Relaxed surfaces of LaIrIn (Pnma)

Miller indices refer to the conventional cell with roughly a = 7.2 Å, b = 4.5 Å, c = 8.5 Å. A slab's termination, or an adsorbate's site, needn't be the most stable one. Unless it was free, the lattice is the bulk crystal's, which may come from another functional.

A (210) slab with C added as an adsorbate (1 C, 12 In, 12 Ir and 12 La atoms), relaxed in RPBE with the first 20 atoms held:
37
Lattice="8.7583 0 0 0 11.5865 0 0 0 22.8053" pbc="T T F"
La 2.744 3.14 6.943
La 1.635 8.933 6.943
Ir 1.141 0.493 7.049
Ir 3.238 6.286 7.049
In 0.446 5.696 7.12
In 3.933 11.49 7.12
In 8.058 2.64 7.159
In 5.08 8.433 7.159
La 5.868 5.248 7.896
La 7.27 11.041 7.896
Ir 5.398 2.145 8.045
Ir 7.739 7.938 8.045
Ir 1.164 3.801 9.377
Ir 3.215 9.595 9.377
La 1.597 0.703 9.746
La 2.782 6.496 9.746
In 3.853 3.23 10.103
In 0.526 9.023 10.103
In 4.905 0.184 10.203
In 8.232 5.977 10.203
La 7.202 2.699 10.567
La 5.947 8.535 10.601
Ir 5.553 5.468 10.947
Ir 7.62 11.212 10.907
Ir 1.005 7.111 12.33
La 1.65 4.169 12.389
La 2.518 9.66 12.417
Ir 3.757 1.106 12.532
C 4.525 11.083 13.126
In 4.938 3.567 13.161
In 3.892 6.756 13.18
In 8.133 9.28 13.236
In 1.128 1.063 13.312
Ir 7.823 3.066 13.34
Ir 5.325 9.37 13.317
La 7.234 6.054 13.382
La 6.71 0.656 13.773

A (210) slab with C added as an adsorbate (1 C, 12 In, 12 Ir and 12 La atoms), relaxed in RPBE with the first 20 atoms held:
37
Lattice="8.7583 0 0 0 11.5865 0 0 0 22.8053" pbc="T T F"
La 2.744 3.14 6.943
La 1.635 8.933 6.943
Ir 1.141 0.493 7.049
Ir 3.238 6.286 7.049
In 0.446 5.696 7.12
In 3.933 11.49 7.12
In 8.058 2.64 7.159
In 5.08 8.433 7.159
La 5.868 5.248 7.896
La 7.27 11.041 7.896
Ir 5.398 2.145 8.045
Ir 7.739 7.938 8.045
Ir 1.164 3.801 9.377
Ir 3.215 9.595 9.377
La 1.597 0.703 9.746
La 2.782 6.496 9.746
In 3.853 3.23 10.103
In 0.526 9.023 10.103
In 4.905 0.184 10.203
In 8.232 5.977 10.203
La 5.992 8.5 10.489
La 7.134 2.717 10.559
Ir 7.582 11.188 10.924
Ir 5.543 5.485 10.98
Ir 3.265 1.289 12.229
Ir 1.064 7.021 12.271
La 1.521 3.868 12.385
La 2.74 9.702 12.508
In 0.561 0.72 13.07
In 4.788 3.531 13.169
In 3.669 6.417 13.167
In 8.197 9.18 13.163
Ir 7.558 2.929 13.276
La 5.851 0.372 13.451
La 7.283 5.872 13.455
Ir 5.513 8.397 13.462
C 4.769 9.805 14.25

A (210) slab (12 In, 12 Ir and 12 La atoms), relaxed in RPBE with the first 20 atoms held:
36
Lattice="8.7583 0 0 0 11.5865 0 0 0 22.8053" pbc="T T F"
La 2.744 3.14 6.943
La 1.635 8.933 6.943
Ir 1.141 0.493 7.049
Ir 3.238 6.286 7.049
In 0.446 5.696 7.12
In 3.933 11.49 7.12
In 8.058 2.64 7.159
In 5.08 8.433 7.159
La 5.868 5.248 7.896
La 7.27 11.041 7.896
Ir 5.398 2.145 8.045
Ir 7.739 7.938 8.045
Ir 1.164 3.801 9.377
Ir 3.215 9.595 9.377
La 1.597 0.703 9.746
La 2.782 6.496 9.746
In 3.853 3.23 10.103
In 0.526 9.023 10.103
In 4.905 0.184 10.203
In 8.232 5.977 10.203
La 7.161 2.712 10.56
La 5.977 8.505 10.559
Ir 5.545 5.416 10.927
Ir 7.593 11.211 10.928
Ir 3.358 1.273 12.266
Ir 1.022 7.066 12.266
La 1.497 3.963 12.408
La 2.886 9.757 12.408
In 0.696 0.782 13.14
In 3.686 6.576 13.141
In 4.824 3.515 13.192
In 8.317 9.309 13.192
Ir 7.616 2.928 13.262
Ir 5.525 8.721 13.258
La 6.01 0.277 13.362
La 7.129 6.072 13.361
